Relaxed structures from a DFT study of an adlayer of NH on Al-terminated RuAl(100)

They can include metastable forms and reference structures, such as a clean host or a free molecule. Learned potentials proposed many of the starting structures, and made any amorphous part.

A slab (Al48H8N8Ru36), relaxed in rev-vdW-DF2 with the first 48 atoms held:
100
Lattice="10.7907 0 0 -4.1503 9.9606 0 0 0 25" pbc="T T F"
Al 0 0 6
Al 4.15 0.83 6
Al 8.3 1.66 6
Al 1.66 2.49 6
Al 5.81 3.32 6
Al -0.83 4.15 6
Al 3.32 4.98 6
Al 7.471 5.81 6
Al 0.83 6.64 6
Al 4.98 7.471 6
Al -1.66 8.3 6
Al 2.49 9.131 6
Ru 2.075 0.415 7.496
Ru 6.225 1.245 7.496
Ru -0.415 2.075 7.496
Ru 3.735 2.905 7.496
Ru 7.886 3.735 7.496
Ru 1.245 4.565 7.496
Ru 5.395 5.395 7.496
Ru -1.245 6.225 7.496
Ru 2.905 7.056 7.496
Ru 7.055 7.886 7.496
Ru 0.415 8.716 7.496
Ru 4.565 9.546 7.496
Al 0 0 8.993
Al 4.15 0.83 8.993
Al 8.3 1.66 8.993
Al 1.66 2.49 8.993
Al 5.81 3.32 8.993
Al -0.83 4.15 8.993
Al 3.32 4.98 8.993
Al 7.471 5.81 8.993
Al 0.83 6.64 8.993
Al 4.98 7.471 8.993
Al -1.66 8.3 8.993
Al 2.49 9.131 8.993
Ru 2.075 0.415 10.489
Ru 6.225 1.245 10.489
Ru -0.415 2.075 10.489
Ru 3.735 2.905 10.489
Ru 7.886 3.735 10.489
Ru 1.245 4.565 10.489
Ru 5.395 5.395 10.489
Ru -1.245 6.225 10.489
Ru 2.905 7.056 10.489
Ru 7.055 7.886 10.489
Ru 0.415 8.716 10.489
Ru 4.565 9.546 10.489
Al 0.011 0 11.959
Al 4.161 0.816 11.969
Al 8.305 1.671 11.969
Al 1.664 2.48 11.959
Al 5.832 3.325 11.971
Al -0.838 4.142 11.969
Al 3.324 4.987 11.963
Al 7.474 5.788 11.971
Al 0.834 6.649 11.976
Al 4.976 7.465 11.963
Al -1.643 8.296 11.969
Al 2.483 9.123 11.976
Ru 3.784 2.895 13.428
Ru 1.253 4.552 13.437
Ru 7.083 7.845 13.428
Ru 4.58 9.543 13.437
Ru 2.067 0.42 13.537
Ru 6.256 1.255 13.46
Ru -0.411 2.073 13.471
Ru 7.883 3.736 13.492
Ru 5.372 5.411 13.509
Ru -1.243 6.193 13.46
Ru 0.398 8.727 13.548
Ru 2.885 7.069 13.563
Al 1.703 2.473 14.791
Al 3.31 4.997 14.845
Al 4.961 7.473 14.845
Al -4.118 9.927 14.791
Al 4.129 0.817 14.851
Al 8.326 1.665 14.938
Al -0.825 4.125 14.938
Al 0.813 6.673 14.856
Al -1.656 8.325 14.851
Al 2.453 9.134 14.856
Al 5.793 3.389 14.982
Al 7.4 5.799 14.982
N 1.906 4.08 15.734
N 5.267 9.122 15.734
N 6.889 0.79 15.765
N -0.938 2.423 15.766
N 4.386 2.421 15.778
N 7.35 4.092 15.782
N -0.57 5.788 15.765
N -3.038 7.47 15.778
H 6.265 1.193 16.474
H 3.738 2.823 16.465
H 1.293 4.487 16.451
H -1.182 6.209 16.474
H 7.132 7.915 16.465
H 4.657 9.531 16.451
H -0.395 2.062 16.56
H 7.908 3.72 16.559

A slab (Al48H8N8Ru36), relaxed in rev-vdW-DF2 with the first 48 atoms held:
100
Lattice="10.7907 0 0 -4.1503 9.9606 0 0 0 25" pbc="T T F"
Al 0 0 6
Al 4.15 0.83 6
Al 8.3 1.66 6
Al 1.66 2.49 6
Al 5.81 3.32 6
Al -0.83 4.15 6
Al 3.32 4.98 6
Al 7.471 5.81 6
Al 0.83 6.64 6
Al 4.98 7.471 6
Al -1.66 8.3 6
Al 2.49 9.131 6
Ru 2.075 0.415 7.496
Ru 6.225 1.245 7.496
Ru -0.415 2.075 7.496
Ru 3.735 2.905 7.496
Ru 7.886 3.735 7.496
Ru 1.245 4.565 7.496
Ru 5.395 5.395 7.496
Ru -1.245 6.225 7.496
Ru 2.905 7.056 7.496
Ru 7.055 7.886 7.496
Ru 0.415 8.716 7.496
Ru 4.565 9.546 7.496
Al 0 0 8.993
Al 4.15 0.83 8.993
Al 8.3 1.66 8.993
Al 1.66 2.49 8.993
Al 5.81 3.32 8.993
Al -0.83 4.15 8.993
Al 3.32 4.98 8.993
Al 7.471 5.81 8.993
Al 0.83 6.64 8.993
Al 4.98 7.471 8.993
Al -1.66 8.3 8.993
Al 2.49 9.131 8.993
Ru 2.075 0.415 10.489
Ru 6.225 1.245 10.489
Ru -0.415 2.075 10.489
Ru 3.735 2.905 10.489
Ru 7.886 3.735 10.489
Ru 1.245 4.565 10.489
Ru 5.395 5.395 10.489
Ru -1.245 6.225 10.489
Ru 2.905 7.056 10.489
Ru 7.055 7.886 10.489
Ru 0.415 8.716 10.489
Ru 4.565 9.546 10.489
Al 2.491 9.122 11.945
Al 4.143 0.832 11.976
Al 8.313 1.663 11.955
Al 1.676 2.479 11.968
Al 5.818 3.343 11.969
Al -0.826 4.146 11.966
Al 3.33 4.978 11.972
Al 7.457 5.808 11.968
Al 0.825 6.64 11.964
Al 4.974 7.458 11.979
Al -1.669 8.299 11.972
Al -4.136 9.959 11.968
Ru 1.257 4.548 13.446
Ru 6.263 1.248 13.458
Ru -0.405 2.075 13.466
Ru 3.794 2.922 13.464
Ru 7.893 3.759 13.451
Ru 5.374 5.402 13.498
Ru -1.246 6.204 13.453
Ru 2.872 7.054 13.494
Ru 7.038 7.856 13.457
Ru 0.361 8.72 13.529
Ru 4.584 9.535 13.47
Ru 2.079 0.424 13.57
Al 2.437 9.129 14.716
Al 8.284 1.663 14.8
Al 1.719 2.474 14.808
Al 0.82 6.664 14.838
Al -4.122 9.945 14.82
Al 4.19 0.851 14.884
Al -0.824 4.117 14.927
Al 7.452 5.814 14.932
Al -1.687 8.321 14.855
Al 5.865 3.266 14.978
Al 3.282 5.032 14.989
Al 4.887 7.487 14.998
N -0.59 5.795 15.746
N 9.743 2.41 15.752
N 4.371 2.483 15.794
N 1.834 4.07 15.765
N 7.344 4.14 15.757
N 4.814 5.783 15.793
N -3.09 7.476 15.767
N 5.252 9.186 15.798
H -0.512 2.023 16.538
H 3.755 2.878 16.513
H 7.94 3.749 16.494
H 1.209 4.454 16.483
H 5.39 5.395 16.548
H -1.191 6.211 16.466
H 7.104 7.894 16.489
H 4.707 9.609 16.56

A slab (Al48H8N8Ru36), relaxed in rev-vdW-DF2 with the first 48 atoms held:
100
Lattice="10.7907 0 0 -4.1503 9.9606 0 0 0 25" pbc="T T F"
Al 0 0 6
Al 4.15 0.83 6
Al 8.3 1.66 6
Al 1.66 2.49 6
Al 5.81 3.32 6
Al -0.83 4.15 6
Al 3.32 4.98 6
Al 7.471 5.81 6
Al 0.83 6.64 6
Al 4.98 7.471 6
Al -1.66 8.3 6
Al 2.49 9.131 6
Ru 2.075 0.415 7.496
Ru 6.225 1.245 7.496
Ru -0.415 2.075 7.496
Ru 3.735 2.905 7.496
Ru 7.886 3.735 7.496
Ru 1.245 4.565 7.496
Ru 5.395 5.395 7.496
Ru -1.245 6.225 7.496
Ru 2.905 7.056 7.496
Ru 7.055 7.886 7.496
Ru 0.415 8.716 7.496
Ru 4.565 9.546 7.496
Al 0 0 8.993
Al 4.15 0.83 8.993
Al 8.3 1.66 8.993
Al 1.66 2.49 8.993
Al 5.81 3.32 8.993
Al -0.83 4.15 8.993
Al 3.32 4.98 8.993
Al 7.471 5.81 8.993
Al 0.83 6.64 8.993
Al 4.98 7.471 8.993
Al -1.66 8.3 8.993
Al 2.49 9.131 8.993
Ru 2.075 0.415 10.489
Ru 6.225 1.245 10.489
Ru -0.415 2.075 10.489
Ru 3.735 2.905 10.489
Ru 7.886 3.735 10.489
Ru 1.245 4.565 10.489
Ru 5.395 5.395 10.489
Ru -1.245 6.225 10.489
Ru 2.905 7.056 10.489
Ru 7.055 7.886 10.489
Ru 0.415 8.716 10.489
Ru 4.565 9.546 10.489
Al 0.009 0.008 11.967
Al 4.151 0.825 11.973
Al 8.314 1.654 11.97
Al 1.657 2.479 11.967
Al 5.822 3.327 11.957
Al -0.819 4.141 11.97
Al 3.321 4.986 11.973
Al 7.468 5.797 11.958
Al 0.842 6.644 11.965
Al 4.975 7.467 11.972
Al -1.655 8.301 11.973
Al 2.492 9.118 11.965
Ru 6.261 1.214 13.433
Ru 3.767 2.921 13.436
Ru -1.203 6.204 13.433
Ru 7.052 7.851 13.436
Ru -0.432 2.087 13.485
Ru 7.888 3.733 13.508
Ru 1.258 4.548 13.456
Ru 5.369 5.413 13.483
Ru 2.892 7.064 13.514
Ru 0.39 8.732 13.546
Ru 4.586 9.541 13.455
Ru 2.065 0.422 13.562
Al 4.142 0.851 14.846
Al 1.678 2.473 14.811
Al 5.856 3.316 14.797
Al 7.492 5.769 14.797
Al -1.683 8.299 14.846
Al -4.127 9.952 14.811
Al 0.844 6.678 14.853
Al 2.46 9.103 14.852
Al 8.298 1.713 14.994
Al -0.88 4.131 14.995
Al 3.299 5.041 14.991
Al 4.915 7.469 14.991
N 4.45 2.497 15.732
N 7.707 7.382 15.732
N 6.875 0.753 15.772
N -0.934 2.419 15.809
N 1.878 4.059 15.769
N -0.541 5.814 15.773
N 4.853 5.759 15.81
N 5.276 9.159 15.768
H 3.839 2.91 16.445
H 7.09 7.789 16.445
H 6.233 1.159 16.463
H 1.249 4.445 16.482
H -1.164 6.25 16.463
H 4.677 9.59 16.481
H -0.392 2.057 16.605
H 5.395 5.399 16.608

A slab (Al48H10N10Ru36), relaxed in rev-vdW-DF2 with the first 48 atoms held:
104
Lattice="10.7907 0 0 -4.1503 9.9606 0 0 0 25" pbc="T T F"
Al 0 0 6
Al 4.15 0.83 6
Al 8.3 1.66 6
Al 1.66 2.49 6
Al 5.81 3.32 6
Al -0.83 4.15 6
Al 3.32 4.98 6
Al 7.471 5.81 6
Al 0.83 6.64 6
Al 4.98 7.471 6
Al -1.66 8.3 6
Al 2.49 9.131 6
Ru 2.075 0.415 7.496
Ru 6.225 1.245 7.496
Ru -0.415 2.075 7.496
Ru 3.735 2.905 7.496
Ru 7.886 3.735 7.496
Ru 1.245 4.565 7.496
Ru 5.395 5.395 7.496
Ru -1.245 6.225 7.496
Ru 2.905 7.056 7.496
Ru 7.055 7.886 7.496
Ru 0.415 8.716 7.496
Ru 4.565 9.546 7.496
Al 0 0 8.993
Al 4.15 0.83 8.993
Al 8.3 1.66 8.993
Al 1.66 2.49 8.993
Al 5.81 3.32 8.993
Al -0.83 4.15 8.993
Al 3.32 4.98 8.993
Al 7.471 5.81 8.993
Al 0.83 6.64 8.993
Al 4.98 7.471 8.993
Al -1.66 8.3 8.993
Al 2.49 9.131 8.993
Ru 2.075 0.415 10.489
Ru 6.225 1.245 10.489
Ru -0.415 2.075 10.489
Ru 3.735 2.905 10.489
Ru 7.886 3.735 10.489
Ru 1.245 4.565 10.489
Ru 5.395 5.395 10.489
Ru -1.245 6.225 10.489
Ru 2.905 7.056 10.489
Ru 7.055 7.886 10.489
Ru 0.415 8.716 10.489
Ru 4.565 9.546 10.489
Al 4.146 0.845 11.964
Al 8.298 1.647 11.969
Al 1.656 2.494 11.965
Al 5.795 3.319 11.964
Al -0.831 4.147 11.962
Al 3.315 4.983 11.965
Al 7.465 5.807 11.96
Al 0.833 6.642 11.962
Al 4.982 7.477 11.971
Al -1.659 8.307 11.96
Al 2.501 9.138 11.969
Al 6.635 9.956 11.971
Ru 7.851 3.724 13.439
Ru 0.413 8.752 13.439
Ru 2.061 0.439 13.455
Ru 6.22 1.249 13.464
Ru -0.421 2.058 13.46
Ru 3.715 2.918 13.465
Ru 1.244 4.566 13.467
Ru 5.368 5.399 13.455
Ru -1.224 6.211 13.539
Ru 2.919 7.067 13.46
Ru 7.086 7.865 13.496
Ru 4.585 9.532 13.486
Al -0.862 4.152 14.794
Al 7.499 5.816 14.837
Al 0.816 6.669 14.794
Al -1.654 8.272 14.837
Al 4.131 0.845 14.917
Al 8.307 1.65 14.921
Al 1.637 2.515 14.932
Al 5.789 3.333 14.917
Al 3.289 4.992 14.932
Al 2.502 9.128 14.921
Al 5.077 7.466 14.976
Al -4.108 9.873 14.976
N 6.793 0.866 15.734
N -1.016 2.535 15.734
N 4.29 2.535 15.736
N 7.263 4.172 15.736
N 2.249 7.433 15.734
N -0.228 9.122 15.736
N 1.48 0.846 15.761
N 1.783 4.207 15.769
N 4.769 5.779 15.761
N 5.129 9.17 15.781
H 2.091 0.453 16.486
H 6.215 1.252 16.489
H -0.422 2.155 16.478
H 3.72 2.915 16.499
H 7.878 3.78 16.457
H 5.367 5.367 16.486
H 2.829 7.031 16.478
H 0.371 8.705 16.457
H 4.56 9.549 16.547
H 1.237 4.571 16.559

A slab (Al48H10N10Ru36), relaxed in rev-vdW-DF2 with the first 48 atoms held:
104
Lattice="10.7907 0 0 -4.1503 9.9606 0 0 0 25" pbc="T T F"
Al 0 0 6
Al 4.15 0.83 6
Al 8.3 1.66 6
Al 1.66 2.49 6
Al 5.81 3.32 6
Al -0.83 4.15 6
Al 3.32 4.98 6
Al 7.471 5.81 6
Al 0.83 6.64 6
Al 4.98 7.471 6
Al -1.66 8.3 6
Al 2.49 9.131 6
Ru 2.075 0.415 7.496
Ru 6.225 1.245 7.496
Ru -0.415 2.075 7.496
Ru 3.735 2.905 7.496
Ru 7.886 3.735 7.496
Ru 1.245 4.565 7.496
Ru 5.395 5.395 7.496
Ru -1.245 6.225 7.496
Ru 2.905 7.056 7.496
Ru 7.055 7.886 7.496
Ru 0.415 8.716 7.496
Ru 4.565 9.546 7.496
Al 0 0 8.993
Al 4.15 0.83 8.993
Al 8.3 1.66 8.993
Al 1.66 2.49 8.993
Al 5.81 3.32 8.993
Al -0.83 4.15 8.993
Al 3.32 4.98 8.993
Al 7.471 5.81 8.993
Al 0.83 6.64 8.993
Al 4.98 7.471 8.993
Al -1.66 8.3 8.993
Al 2.49 9.131 8.993
Ru 2.075 0.415 10.489
Ru 6.225 1.245 10.489
Ru -0.415 2.075 10.489
Ru 3.735 2.905 10.489
Ru 7.886 3.735 10.489
Ru 1.245 4.565 10.489
Ru 5.395 5.395 10.489
Ru -1.245 6.225 10.489
Ru 2.905 7.056 10.489
Ru 7.055 7.886 10.489
Ru 0.415 8.716 10.489
Ru 4.565 9.546 10.489
Al 4.16 0.819 11.955
Al 8.3 1.66 11.972
Al 1.65 2.501 11.955
Al 5.829 3.324 11.951
Al -0.82 4.158 11.976
Al 3.318 4.995 11.968
Al 7.48 5.802 11.964
Al 0.83 6.64 11.975
Al 4.971 7.479 11.964
Al -1.658 8.286 11.968
Al 2.48 9.123 11.976
Al 6.622 9.957 11.951
Ru 5.392 5.426 13.443
Ru 7.059 7.854 13.443
Ru 2.024 0.417 13.456
Ru 6.225 1.233 13.486
Ru -0.414 2.087 13.486
Ru 3.786 2.904 13.456
Ru 7.905 3.728 13.462
Ru 1.27 4.564 13.473
Ru -1.242 6.229 13.48
Ru 2.902 7.052 13.48
Ru 0.39 8.716 13.473
Ru 4.546 9.553 13.462
Al 4.061 0.846 14.82
Al 1.75 2.474 14.82
Al 5.791 3.333 14.79
Al -4.131 9.948 14.79
Al 8.3 1.66 14.945
Al -0.792 4.145 14.939
Al 7.466 5.784 14.92
Al 0.83 6.64 14.931
Al 4.985 7.497 14.92
Al 2.452 9.135 14.939
Al 3.357 4.899 14.967
Al -1.696 8.382 14.967
N 7.243 4.079 15.727
N 5.207 9.202 15.727
N 6.806 0.859 15.78
N -0.996 2.462 15.78
N 1.828 4.102 15.763
N -0.66 5.834 15.753
N 4.811 5.821 15.75
N 2.32 7.447 15.753
N 7.639 7.46 15.75
N -0.168 9.179 15.763
H 7.807 3.684 16.488
H 1.245 4.476 16.521
H 5.418 5.427 16.478
H -1.246 6.227 16.496
H 2.906 7.054 16.496
H 7.033 7.854 16.479
H 0.414 8.804 16.521
H 4.644 9.597 16.488
H 6.251 1.227 16.563
H -0.441 2.094 16.563

A slab (Al48H10N10Ru36), relaxed in rev-vdW-DF2 with the first 48 atoms held:
104
Lattice="10.7907 0 0 -4.1503 9.9606 0 0 0 25" pbc="T T F"
Al 0 0 6
Al 4.15 0.83 6
Al 8.3 1.66 6
Al 1.66 2.49 6
Al 5.81 3.32 6
Al -0.83 4.15 6
Al 3.32 4.98 6
Al 7.471 5.81 6
Al 0.83 6.64 6
Al 4.98 7.471 6
Al -1.66 8.3 6
Al 2.49 9.131 6
Ru 2.075 0.415 7.496
Ru 6.225 1.245 7.496
Ru -0.415 2.075 7.496
Ru 3.735 2.905 7.496
Ru 7.886 3.735 7.496
Ru 1.245 4.565 7.496
Ru 5.395 5.395 7.496
Ru -1.245 6.225 7.496
Ru 2.905 7.056 7.496
Ru 7.055 7.886 7.496
Ru 0.415 8.716 7.496
Ru 4.565 9.546 7.496
Al 0 0 8.993
Al 4.15 0.83 8.993
Al 8.3 1.66 8.993
Al 1.66 2.49 8.993
Al 5.81 3.32 8.993
Al -0.83 4.15 8.993
Al 3.32 4.98 8.993
Al 7.471 5.81 8.993
Al 0.83 6.64 8.993
Al 4.98 7.471 8.993
Al -1.66 8.3 8.993
Al 2.49 9.131 8.993
Ru 2.075 0.415 10.489
Ru 6.225 1.245 10.489
Ru -0.415 2.075 10.489
Ru 3.735 2.905 10.489
Ru 7.886 3.735 10.489
Ru 1.245 4.565 10.489
Ru 5.395 5.395 10.489
Ru -1.245 6.225 10.489
Ru 2.905 7.056 10.489
Ru 7.055 7.886 10.489
Ru 0.415 8.716 10.489
Ru 4.565 9.546 10.489
Al 4.157 0.836 11.972
Al 8.296 1.662 11.968
Al 1.67 2.483 11.952
Al 5.821 3.33 11.969
Al -0.833 4.154 11.968
Al 3.331 4.978 11.97
Al 7.466 5.797 11.969
Al 0.825 6.646 11.958
Al 4.987 7.462 11.97
Al -1.663 8.292 11.972
Al 2.483 9.133 11.958
Al -4.14 9.954 11.952
Ru 1.258 4.539 13.432
Ru 4.595 9.544 13.432
Ru 2.072 0.417 13.498
Ru 6.224 1.247 13.464
Ru -0.419 2.078 13.456
Ru 3.777 2.916 13.457
Ru 7.899 3.726 13.472
Ru 5.378 5.407 13.483
Ru -1.247 6.226 13.464
Ru 2.884 7.069 13.498
Ru 7.061 7.843 13.456
Ru 0.385 8.735 13.477
Al 1.696 2.453 14.791
Al 0.851 6.644 14.796
Al 2.495 9.11 14.796
Al -4.101 9.942 14.791
Al 8.316 1.634 14.925
Al 5.823 3.338 14.932
Al -0.8 4.146 14.925
Al 7.459 5.792 14.932
Al 4.082 0.821 14.99
Al 3.28 5.041 14.977
Al 4.909 7.484 14.977
Al -1.678 8.367 14.99
N 6.831 0.774 15.727
N 1.829 4.065 15.735
N 7.344 4.097 15.743
N -0.578 5.848 15.727
N 5.252 9.199 15.735
N -0.974 2.447 15.756
N 4.363 2.514 15.762
N 4.825 5.776 15.779
N 7.658 7.457 15.762
N -0.116 9.07 15.806
H 6.234 1.15 16.471
H -0.42 2.078 16.539
H 3.757 2.928 16.48
H 7.916 3.715 16.503
H 1.214 4.447 16.462
H 5.397 5.394 16.542
H -1.154 6.254 16.471
H 7.043 7.856 16.48
H 4.662 9.62 16.462
H 0.428 8.707 16.6

A slab (Al48H10N10Ru36), relaxed in rev-vdW-DF2 with the first 48 atoms held:
104
Lattice="10.7907 0 0 -4.1503 9.9606 0 0 0 25" pbc="T T F"
Al 0 0 6
Al 4.15 0.83 6
Al 8.3 1.66 6
Al 1.66 2.49 6
Al 5.81 3.32 6
Al -0.83 4.15 6
Al 3.32 4.98 6
Al 7.471 5.81 6
Al 0.83 6.64 6
Al 4.98 7.471 6
Al -1.66 8.3 6
Al 2.49 9.131 6
Ru 2.075 0.415 7.496
Ru 6.225 1.245 7.496
Ru -0.415 2.075 7.496
Ru 3.735 2.905 7.496
Ru 7.886 3.735 7.496
Ru 1.245 4.565 7.496
Ru 5.395 5.395 7.496
Ru -1.245 6.225 7.496
Ru 2.905 7.056 7.496
Ru 7.055 7.886 7.496
Ru 0.415 8.716 7.496
Ru 4.565 9.546 7.496
Al 0 0 8.993
Al 4.15 0.83 8.993
Al 8.3 1.66 8.993
Al 1.66 2.49 8.993
Al 5.81 3.32 8.993
Al -0.83 4.15 8.993
Al 3.32 4.98 8.993
Al 7.471 5.81 8.993
Al 0.83 6.64 8.993
Al 4.98 7.471 8.993
Al -1.66 8.3 8.993
Al 2.49 9.131 8.993
Ru 2.075 0.415 10.489
Ru 6.225 1.245 10.489
Ru -0.415 2.075 10.489
Ru 3.735 2.905 10.489
Ru 7.886 3.735 10.489
Ru 1.245 4.565 10.489
Ru 5.395 5.395 10.489
Ru -1.245 6.225 10.489
Ru 2.905 7.056 10.489
Ru 7.055 7.886 10.489
Ru 0.415 8.716 10.489
Ru 4.565 9.546 10.489
Al -0.001 0 11.952
Al 4.162 0.826 11.974
Al 8.28 1.667 11.968
Al 1.66 2.49 11.951
Al 5.819 3.311 11.974
Al -0.844 4.167 11.968
Al 3.32 4.981 11.952
Al 7.483 5.806 11.974
Al 0.809 6.647 11.968
Al 4.98 7.471 11.952
Al -1.651 8.291 11.974
Al 2.476 9.147 11.968
Ru 2.081 0.411 13.441
Ru -0.462 2.106 13.421
Ru 5.401 5.391 13.442
Ru 2.858 7.087 13.422
Ru 6.231 1.241 13.487
Ru 3.741 2.901 13.471
Ru 7.886 3.735 13.486
Ru 1.259 4.556 13.495
Ru -1.239 6.222 13.487
Ru 7.062 7.881 13.472
Ru 0.415 8.716 13.486
Ru 4.579 9.536 13.494
Al 10.766 0.033 14.781
Al 1.62 2.5 14.782
Al 3.296 5.014 14.782
Al 4.94 7.48 14.782
Al 4.158 0.843 14.938
Al 5.802 3.305 14.938
Al 7.482 5.823 14.939
Al -1.669 8.288 14.938
Al 8.316 1.587 14.981
Al -0.756 4.164 14.981
Al 0.845 6.567 14.982
Al 2.563 9.144 14.982
N 1.429 0.846 15.695
N 4.748 5.827 15.695
N 6.758 0.891 15.78
N -1.031 2.486 15.775
N 4.27 2.549 15.768
N 7.269 4.146 15.754
N -0.714 5.87 15.78
N 2.288 7.466 15.774
N 7.591 7.529 15.768
N -0.201 9.126 15.754
H 2.013 0.457 16.443
H 5.333 5.437 16.443
H -0.402 2.067 16.469
H 7.864 3.75 16.49
H 2.918 7.047 16.468
H 0.393 8.731 16.49
H 6.199 1.263 16.556
H 3.721 2.913 16.557
H -1.272 6.243 16.556
H 7.042 7.896 16.555

A slab (Al48H12N12Ru36), relaxed in rev-vdW-DF2 with the first 48 atoms held:
108
Lattice="10.7907 0 0 -4.1503 9.9606 0 0 0 25" pbc="T T F"
Al 0 0 6
Al 4.15 0.83 6
Al 8.3 1.66 6
Al 1.66 2.49 6
Al 5.81 3.32 6
Al -0.83 4.15 6
Al 3.32 4.98 6
Al 7.471 5.81 6
Al 0.83 6.64 6
Al 4.98 7.471 6
Al -1.66 8.3 6
Al 2.49 9.131 6
Ru 2.075 0.415 7.496
Ru 6.225 1.245 7.496
Ru -0.415 2.075 7.496
Ru 3.735 2.905 7.496
Ru 7.886 3.735 7.496
Ru 1.245 4.565 7.496
Ru 5.395 5.395 7.496
Ru -1.245 6.225 7.496
Ru 2.905 7.056 7.496
Ru 7.055 7.886 7.496
Ru 0.415 8.716 7.496
Ru 4.565 9.546 7.496
Al 0 0 8.993
Al 4.15 0.83 8.993
Al 8.3 1.66 8.993
Al 1.66 2.49 8.993
Al 5.81 3.32 8.993
Al -0.83 4.15 8.993
Al 3.32 4.98 8.993
Al 7.471 5.81 8.993
Al 0.83 6.64 8.993
Al 4.98 7.471 8.993
Al -1.66 8.3 8.993
Al 2.49 9.131 8.993
Ru 2.075 0.415 10.489
Ru 6.225 1.245 10.489
Ru -0.415 2.075 10.489
Ru 3.735 2.905 10.489
Ru 7.886 3.735 10.489
Ru 1.245 4.565 10.489
Ru 5.395 5.395 10.489
Ru -1.245 6.225 10.489
Ru 2.905 7.056 10.489
Ru 7.055 7.886 10.489
Ru 0.415 8.716 10.489
Ru 4.565 9.546 10.489
Al 0 0 11.963
Al 4.15 0.83 11.963
Al 8.301 1.66 11.963
Al 1.66 2.49 11.963
Al 5.81 3.32 11.963
Al -0.83 4.15 11.963
Al 3.32 4.981 11.963
Al 7.47 5.811 11.963
Al 0.83 6.64 11.963
Al 4.98 7.47 11.963
Al -1.66 8.301 11.963
Al 2.49 9.131 11.963
Ru 2.076 0.414 13.457
Ru 6.224 1.246 13.457
Ru -0.414 2.074 13.457
Ru 3.734 2.906 13.457
Ru 7.886 3.735 13.458
Ru 1.244 4.566 13.457
Ru 5.396 5.395 13.457
Ru -1.246 6.226 13.457
Ru 2.906 7.055 13.457
Ru 7.055 7.886 13.458
Ru 0.416 8.715 13.457
Ru 4.564 9.546 13.458
Al 0 0.001 14.91
Al 4.149 0.831 14.91
Al 8.301 1.66 14.909
Al 1.66 2.49 14.91
Al 5.81 3.319 14.91
Al -0.83 4.15 14.909
Al 3.32 4.98 14.91
Al 7.47 5.81 14.909
Al 0.83 6.64 14.909
Al 4.98 7.471 14.909
Al -1.66 8.301 14.909
Al 2.489 9.131 14.909
N 1.498 0.8 15.73
N 6.803 0.86 15.729
N -0.992 2.46 15.729
N 4.312 2.521 15.73
N 7.307 4.12 15.729
N 1.822 4.181 15.729
N -0.667 5.84 15.729
N 4.818 5.781 15.729
N 2.328 7.441 15.729
N 7.633 7.5 15.73
N -0.162 9.101 15.729
N 5.144 9.161 15.73
H 2.076 0.415 16.485
H 6.226 1.245 16.485
H -0.415 2.076 16.484
H 3.735 2.906 16.484
H 7.885 3.736 16.484
H 1.245 4.566 16.484
H 5.396 5.395 16.483
H -1.245 6.225 16.484
H 2.905 7.056 16.484
H 7.055 7.886 16.483
H 0.415 8.716 16.484
H 4.566 9.546 16.484

A slab (Al48H12N12Ru36), relaxed in rev-vdW-DF2 with the first 48 atoms held:
108
Lattice="10.7907 0 0 -4.1503 9.9606 0 0 0 25" pbc="T T F"
Al 0 0 6
Al 4.15 0.83 6
Al 8.3 1.66 6
Al 1.66 2.49 6
Al 5.81 3.32 6
Al -0.83 4.15 6
Al 3.32 4.98 6
Al 7.471 5.81 6
Al 0.83 6.64 6
Al 4.98 7.471 6
Al -1.66 8.3 6
Al 2.49 9.131 6
Ru 2.075 0.415 7.496
Ru 6.225 1.245 7.496
Ru -0.415 2.075 7.496
Ru 3.735 2.905 7.496
Ru 7.886 3.735 7.496
Ru 1.245 4.565 7.496
Ru 5.395 5.395 7.496
Ru -1.245 6.225 7.496
Ru 2.905 7.056 7.496
Ru 7.055 7.886 7.496
Ru 0.415 8.716 7.496
Ru 4.565 9.546 7.496
Al 0 0 8.993
Al 4.15 0.83 8.993
Al 8.3 1.66 8.993
Al 1.66 2.49 8.993
Al 5.81 3.32 8.993
Al -0.83 4.15 8.993
Al 3.32 4.98 8.993
Al 7.471 5.81 8.993
Al 0.83 6.64 8.993
Al 4.98 7.471 8.993
Al -1.66 8.3 8.993
Al 2.49 9.131 8.993
Ru 2.075 0.415 10.489
Ru 6.225 1.245 10.489
Ru -0.415 2.075 10.489
Ru 3.735 2.905 10.489
Ru 7.886 3.735 10.489
Ru 1.245 4.565 10.489
Ru 5.395 5.395 10.489
Ru -1.245 6.225 10.489
Ru 2.905 7.056 10.489
Ru 7.055 7.886 10.489
Ru 0.415 8.716 10.489
Ru 4.565 9.546 10.489
Al 10.787 -0.001 11.96
Al 4.151 0.827 11.96
Al 8.296 1.653 11.966
Al 1.656 2.489 11.96
Al 5.811 3.316 11.961
Al -0.835 4.143 11.966
Al 3.317 4.98 11.96
Al 7.471 5.807 11.961
Al 0.825 6.633 11.966
Al 4.977 7.47 11.96
Al -1.659 8.297 11.961
Al 2.485 9.123 11.966
Ru 2.066 0.402 13.447
Ru 3.726 2.892 13.447
Ru 5.386 5.382 13.447
Ru 7.046 7.872 13.447
Ru 6.224 1.249 13.46
Ru -0.411 2.075 13.46
Ru 7.884 3.739 13.46
Ru 1.249 4.565 13.46
Ru -1.247 6.229 13.46
Ru 2.909 7.055 13.46
Ru 0.413 8.72 13.46
Ru 4.569 9.545 13.46
Al 4.125 0.824 14.906
Al 8.328 1.701 14.912
Al 1.664 2.465 14.905
Al 5.785 3.314 14.906
Al -0.803 4.191 14.912
Al 3.323 4.955 14.905
Al 7.445 5.804 14.906
Al 0.857 6.682 14.912
Al 4.984 7.445 14.906
Al -1.685 8.295 14.906
Al 2.518 9.171 14.912
Al 6.644 9.935 14.906
N 5.794 0.675 15.73
N 2.435 0.955 15.721
N 10.015 1.457 15.731
N 7.454 3.165 15.73
N 4.095 3.445 15.721
N 0.885 3.947 15.731
N -1.677 5.655 15.731
N 5.755 5.935 15.721
N 2.544 6.437 15.731
N -0.017 8.146 15.73
N -3.375 8.426 15.721
N 4.205 8.928 15.731
H 2.053 0.383 16.481
H 6.181 1.255 16.483
H -0.389 2.037 16.483
H 3.713 2.873 16.481
H 7.84 3.745 16.483
H 1.271 4.527 16.484
H 5.373 5.363 16.481
H -1.29 6.234 16.483
H 2.931 7.017 16.484
H 7.034 7.854 16.481
H 0.37 8.725 16.483
H 4.591 9.508 16.484
